Relaxed structures from a DFT study of the reaction BCl3(g) + H* → BCl2* + HCl(g) (exchange with a surface group; the two bonds swap partners) at a surface Ge atom on H-covered Ge(001)-2×1

They can include metastable forms and reference structures, such as a clean host or a free molecule. Learned potentials proposed many of the starting structures, and made any amorphous part.

A slab (BCl3Ge112H48), relaxed in r2SCAN+rVV10 with the first 64 atoms held:
164
Lattice="16.001 0 0 0 16.001 0 0 0 27.5" pbc="T T F"
H 2 0.829 6
H 6 0.829 6
H 10.001 0.829 6
H 14.001 0.829 6
H 2 3.171 6
H 6 3.171 6
H 10.001 3.171 6
H 14.001 3.171 6
H 2 4.829 6
H 6 4.829 6
H 10.001 4.829 6
H 14.001 4.829 6
H 2 7.171 6
H 6 7.171 6
H 10.001 7.171 6
H 14.001 7.171 6
H 2 8.83 6
H 6 8.83 6
H 10.001 8.83 6
H 14.001 8.83 6
H 2 11.172 6
H 6 11.172 6
H 10.001 11.172 6
H 14.001 11.172 6
H 2 12.83 6
H 6 12.83 6
H 10.001 12.83 6
H 14.001 12.83 6
H 2 15.172 6
H 6 15.172 6
H 10.001 15.172 6
H 14.001 15.172 6
Ge 2 2 7
Ge 6 2 7
Ge 10.001 2 7
Ge 14.001 2 7
Ge 2 6 7
Ge 6 6 7
Ge 10.001 6 7
Ge 14.001 6 7
Ge 2 10.001 7
Ge 6 10.001 7
Ge 10.001 10.001 7
Ge 14.001 10.001 7
Ge 2 14.001 7
Ge 6 14.001 7
Ge 10.001 14.001 7
Ge 14.001 14.001 7
Ge 0 2 8.414
Ge 4 2 8.414
Ge 8.001 2 8.414
Ge 12.001 2 8.414
Ge 0 6 8.414
Ge 4 6 8.414
Ge 8.001 6 8.414
Ge 12.001 6 8.414
Ge 0 10.001 8.414
Ge 4 10.001 8.414
Ge 8.001 10.001 8.414
Ge 12.001 10.001 8.414
Ge 0 14.001 8.414
Ge 4 14.001 8.414
Ge 8.001 14.001 8.414
Ge 12.001 14.001 8.414
Ge 4.033 0 9.824
Ge 7.969 0 9.824
Ge 12.034 0 9.822
Ge 15.973 0 9.822
Ge 4.029 3.999 9.821
Ge 7.965 4.001 9.824
Ge 12.034 3.999 9.819
Ge 15.973 4 9.821
Ge 4.029 8 9.824
Ge 7.966 8.001 9.824
Ge 12.034 8 9.822
Ge 15.973 8.001 9.822
Ge 4.028 12.002 9.821
Ge 7.965 12 9.824
Ge 12.034 12.001 9.819
Ge 15.972 12.001 9.821
Ge 10.003 -0.001 11.147
Ge 10.001 3.994 11.143
Ge 10.001 8 11.146
Ge 10.001 12.006 11.143
Ge 2.002 0.001 11.151
Ge 2.001 4.002 11.152
Ge 2 8.001 11.155
Ge 2.001 12 11.151
Ge 6.001 0 11.324
Ge 14.004 0 11.318
Ge 5.994 3.999 11.322
Ge 14.002 3.996 11.314
Ge 5.998 8 11.325
Ge 14.003 8.001 11.318
Ge 5.993 12.002 11.322
Ge 14.002 12.006 11.314
Ge 2.003 2.001 12.514
Ge 10.004 1.998 12.51
Ge 2.005 6 12.518
Ge 10.005 5.996 12.506
Ge 2.004 10.002 12.517
Ge 10.006 10.004 12.506
Ge 2.003 14.001 12.513
Ge 10.004 14.002 12.512
Ge 5.998 2.001 12.788
Ge 14.007 1.998 12.779
Ge 5.975 5.999 12.787
Ge 14.009 5.994 12.771
Ge 5.975 10.002 12.786
Ge 14.009 10.008 12.771
Ge 5.998 14 12.788
Ge 14.007 14.002 12.78
Ge 0.121 2.001 14.073
Ge 3.881 2.004 14.079
Ge 8.123 1.999 14.07
Ge 11.89 1.996 14.065
Ge 8.101 5.95 14.057
Ge 0.114 5.997 14.065
Ge 3.871 6.009 14.099
Ge 11.896 5.985 14.061
Ge 0.114 10.006 14.065
Ge 3.871 9.993 14.097
Ge 11.896 10.016 14.061
Ge 8.1 10.05 14.056
Ge 0.121 14.001 14.073
Ge 3.88 13.998 14.078
Ge 8.122 14.002 14.072
Ge 11.89 14.004 14.068
Ge 8.814 8 15.16
Ge 0.752 0 15.333
Ge 3.248 0 15.336
Ge 8.757 0 15.333
Ge 11.253 0.001 15.332
Ge 0.749 4.001 15.335
Ge 3.245 4.001 15.347
Ge 11.262 3.993 15.332
Ge 0.726 8.001 15.32
Ge 11.304 8.001 15.317
Ge 0.75 12 15.334
Ge 3.246 12.001 15.345
Ge 11.259 12.006 15.335
Ge 8.771 3.983 15.35
Ge 3.214 8.002 15.359
Ge 8.768 12.016 15.35
H 8.219 7.999 16.693
H 0.214 0 16.774
H 3.781 0.001 16.778
H 8.222 0.001 16.774
H 11.791 0.003 16.772
H 0.203 4.001 16.773
H 3.776 3.995 16.789
H 8.237 3.985 16.787
H 11.805 3.997 16.771
H 0.171 8.001 16.754
H 3.685 8.005 16.814
H 11.741 8.002 16.789
H 0.205 11.999 16.772
H 3.777 12.007 16.788
H 8.234 12.012 16.787
H 11.799 11.996 16.774
Cl 6.248 6.466 17.219
Cl 6.261 9.518 17.267
B 7.142 7.983 17.627
Cl 8.096 7.951 19.141

A slab (BCl3Ge112H48), relaxed in r2SCAN+rVV10 with the first 64 atoms held:
164
Lattice="16.001 0 0 0 16.001 0 0 0 27.5" pbc="T T F"
H 2 0.829 6
H 6 0.829 6
H 10.001 0.829 6
H 14.001 0.829 6
H 2 3.171 6
H 6 3.171 6
H 10.001 3.171 6
H 14.001 3.171 6
H 2 4.829 6
H 6 4.829 6
H 10.001 4.829 6
H 14.001 4.829 6
H 2 7.171 6
H 6 7.171 6
H 10.001 7.171 6
H 14.001 7.171 6
H 2 8.83 6
H 6 8.83 6
H 10.001 8.83 6
H 14.001 8.83 6
H 2 11.172 6
H 6 11.172 6
H 10.001 11.172 6
H 14.001 11.172 6
H 2 12.83 6
H 6 12.83 6
H 10.001 12.83 6
H 14.001 12.83 6
H 2 15.172 6
H 6 15.172 6
H 10.001 15.172 6
H 14.001 15.172 6
Ge 2 2 7
Ge 6 2 7
Ge 10.001 2 7
Ge 14.001 2 7
Ge 2 6 7
Ge 6 6 7
Ge 10.001 6 7
Ge 14.001 6 7
Ge 2 10.001 7
Ge 6 10.001 7
Ge 10.001 10.001 7
Ge 14.001 10.001 7
Ge 2 14.001 7
Ge 6 14.001 7
Ge 10.001 14.001 7
Ge 14.001 14.001 7
Ge 0 2 8.414
Ge 4 2 8.414
Ge 8.001 2 8.414
Ge 12.001 2 8.414
Ge 0 6 8.414
Ge 4 6 8.414
Ge 8.001 6 8.414
Ge 12.001 6 8.414
Ge 0 10.001 8.414
Ge 4 10.001 8.414
Ge 8.001 10.001 8.414
Ge 12.001 10.001 8.414
Ge 0 14.001 8.414
Ge 4 14.001 8.414
Ge 8.001 14.001 8.414
Ge 12.001 14.001 8.414
Ge 4.032 0 9.822
Ge 7.969 0 9.822
Ge 12.032 -0.001 9.821
Ge 15.97 -0.001 9.821
Ge 4.031 4.001 9.824
Ge 7.968 4.001 9.824
Ge 12.031 4.001 9.823
Ge 15.971 4.001 9.823
Ge 4.032 8 9.824
Ge 7.968 8 9.824
Ge 12.03 8 9.823
Ge 15.971 8 9.823
Ge 4.031 12.001 9.822
Ge 7.968 12.001 9.822
Ge 12.033 12.001 9.82
Ge 15.97 12.001 9.821
Ge 2 -0.002 11.147
Ge 10.001 -0.001 11.147
Ge 2 12.001 11.148
Ge 10.001 12.003 11.146
Ge 2.001 4.003 11.152
Ge 9.999 4.002 11.151
Ge 2.001 7.999 11.152
Ge 9.999 7.998 11.151
Ge 6.001 0 11.321
Ge 6 4.002 11.324
Ge 14.001 4 11.318
Ge 6 7.997 11.325
Ge 14.001 8.001 11.318
Ge 5.999 12.001 11.32
Ge 14.001 12.001 11.318
Ge 14.001 15.999 11.317
Ge 1.999 1.998 12.509
Ge 10.002 1.999 12.51
Ge 2.006 6.001 12.521
Ge 9.995 6 12.521
Ge 1.999 10.001 12.511
Ge 10.003 10.003 12.507
Ge 2 14 12.512
Ge 10.001 14.001 12.512
Ge 6.001 2.001 12.784
Ge 14.001 1.997 12.776
Ge 5.997 5.999 12.795
Ge 14.002 6.001 12.778
Ge 5.996 10.001 12.781
Ge 14.001 10.002 12.778
Ge 6 14.001 12.783
Ge 14.001 14 12.781
Ge 0.115 1.997 14.066
Ge 3.879 1.998 14.069
Ge 8.122 2.001 14.071
Ge 11.886 1.996 14.066
Ge 0.115 6.002 14.07
Ge 3.881 6.002 14.096
Ge 8.116 5.992 14.091
Ge 11.887 5.999 14.069
Ge 0.116 10.003 14.069
Ge 3.878 10 14.072
Ge 8.118 10.007 14.062
Ge 11.884 10.004 14.067
Ge 0.117 14 14.07
Ge 3.881 14 14.073
Ge 8.119 14.001 14.072
Ge 11.883 14 14.071
Ge 0.75 -0.001 15.331
Ge 3.245 -0.001 15.332
Ge 8.755 0.001 15.332
Ge 11.25 0 15.331
Ge 0.74 3.997 15.326
Ge 3.231 3.989 15.334
Ge 8.77 3.99 15.343
Ge 11.26 3.997 15.327
Ge 0.745 8.003 15.33
Ge 3.238 8.01 15.344
Ge 8.763 8.01 15.318
Ge 11.257 8.003 15.328
Ge 0.751 12.001 15.332
Ge 3.246 12 15.333
Ge 8.754 12.001 15.331
Ge 11.249 12 15.332
H 0.211 0 16.772
H 3.78 0.002 16.774
H 8.219 0.001 16.774
H 11.787 0.001 16.773
H 0.205 3.993 16.768
H 3.745 3.964 16.784
H 8.258 3.959 16.79
H 11.801 3.994 16.768
H 0.202 8.005 16.769
H 3.754 8.04 16.791
H 11.785 8.007 16.773
H 8.232 8.055 16.761
H 0.213 12 16.773
H 3.783 11.998 16.775
H 8.218 11.998 16.773
H 11.786 11.999 16.774
Cl 5.924 5.85 17.466
B 6.876 6.778 18.592
Cl 8.387 6.143 19.18
Cl 6.283 8.309 19.166

A slab (BCl2Ge112H47), relaxed in r2SCAN+rVV10 with the first 64 atoms held:
162
Lattice="16.001 0 0 0 16.001 0 0 0 27.5" pbc="T T F"
H 2 0.829 6
H 6 0.829 6
H 10.001 0.829 6
H 14.001 0.829 6
H 2 3.171 6
H 6 3.171 6
H 10.001 3.171 6
H 14.001 3.171 6
H 2 4.829 6
H 6 4.829 6
H 10.001 4.829 6
H 14.001 4.829 6
H 2 7.171 6
H 6 7.171 6
H 10.001 7.171 6
H 14.001 7.171 6
H 2 8.83 6
H 6 8.83 6
H 10.001 8.83 6
H 14.001 8.83 6
H 2 11.172 6
H 6 11.172 6
H 10.001 11.172 6
H 14.001 11.172 6
H 2 12.83 6
H 6 12.83 6
H 10.001 12.83 6
H 14.001 12.83 6
H 2 15.172 6
H 6 15.172 6
H 10.001 15.172 6
H 14.001 15.172 6
Ge 2 2 7
Ge 6 2 7
Ge 10.001 2 7
Ge 14.001 2 7
Ge 2 6 7
Ge 6 6 7
Ge 10.001 6 7
Ge 14.001 6 7
Ge 2 10.001 7
Ge 6 10.001 7
Ge 10.001 10.001 7
Ge 14.001 10.001 7
Ge 2 14.001 7
Ge 6 14.001 7
Ge 10.001 14.001 7
Ge 14.001 14.001 7
Ge 0 2 8.414
Ge 4 2 8.414
Ge 8.001 2 8.414
Ge 12.001 2 8.414
Ge 0 6 8.414
Ge 4 6 8.414
Ge 8.001 6 8.414
Ge 12.001 6 8.414
Ge 0 10.001 8.414
Ge 4 10.001 8.414
Ge 8.001 10.001 8.414
Ge 12.001 10.001 8.414
Ge 0 14.001 8.414
Ge 4 14.001 8.414
Ge 8.001 14.001 8.414
Ge 12.001 14.001 8.414
Ge 4.031 0 9.822
Ge 7.969 0 9.822
Ge 12.032 0 9.822
Ge 15.97 0 9.823
Ge 4.032 4.001 9.823
Ge 7.968 4.001 9.822
Ge 12.033 4 9.821
Ge 15.97 4 9.822
Ge 4.03 8 9.822
Ge 7.968 8 9.823
Ge 12.032 8 9.822
Ge 15.97 8.001 9.823
Ge 4.03 12.001 9.822
Ge 7.968 12.001 9.822
Ge 12.033 12.002 9.821
Ge 15.97 12.001 9.823
Ge 2 -0.001 11.149
Ge 10.001 -0.001 11.148
Ge 2.001 4 11.15
Ge 10.001 3.997 11.146
Ge 10 8.002 11.148
Ge 10.002 12.003 11.145
Ge 2 8.001 11.151
Ge 2 11.999 11.15
Ge 6 0 11.32
Ge 14.001 -0.001 11.321
Ge 6.001 4.002 11.322
Ge 14.001 3.998 11.319
Ge 5.998 8.002 11.32
Ge 14 8 11.321
Ge 5.998 12.002 11.319
Ge 14 12.001 11.32
Ge 2 1.999 12.512
Ge 10.002 1.999 12.511
Ge 2 6 12.513
Ge 10.008 5.999 12.508
Ge 2.002 10 12.516
Ge 10.001 10.005 12.506
Ge 2 14 12.513
Ge 10 14.001 12.511
Ge 6 2 12.781
Ge 14 1.999 12.783
Ge 5.998 6.004 12.785
Ge 14.002 5.998 12.78
Ge 5.995 10.002 12.78
Ge 13.999 10.001 12.783
Ge 6 14.001 12.782
Ge 14 14 12.783
Ge 0.118 2 14.072
Ge 3.882 1.999 14.072
Ge 8.119 2.003 14.067
Ge 11.882 1.998 14.073
Ge 0.117 5.998 14.071
Ge 3.88 6.001 14.076
Ge 8.124 6 14.066
Ge 11.884 5.991 14.071
Ge 0.116 10.002 14.07
Ge 3.883 9.998 14.08
Ge 8.115 10.005 14.056
Ge 11.879 10.001 14.071
Ge 0.118 14 14.072
Ge 3.882 13.999 14.073
Ge 8.118 14.001 14.071
Ge 11.881 13.999 14.072
Ge 0.753 -0.001 15.333
Ge 3.248 -0.001 15.333
Ge 8.751 0.002 15.33
Ge 0.752 3.999 15.333
Ge 3.248 3.998 15.334
Ge 8.75 3.999 15.336
Ge 11.246 3.997 15.338
Ge 0.745 8 15.329
Ge 3.239 7.998 15.338
Ge 8.752 8.02 15.331
Ge 11.25 7.994 15.325
Ge 0.753 12 15.334
Ge 3.249 12 15.337
Ge 8.747 11.998 15.329
Ge 11.242 12 15.333
Ge 11.246 15.999 15.332
H 0.216 0 16.775
H 3.784 0 16.775
H 8.213 0.003 16.771
H 11.782 -0.001 16.775
H 0.216 4 16.775
H 3.783 4 16.776
H 8.206 3.98 16.773
H 11.783 4 16.779
H 0.207 7.998 16.77
H 3.754 7.99 16.786
H 11.772 7.998 16.773
H 0.215 11.999 16.776
H 3.783 12.001 16.78
H 8.212 11.998 16.771
H 11.778 12 16.776
B 7.966 7.946 17.217
Cl 6.619 8.976 17.65
Cl 8.597 6.823 18.397
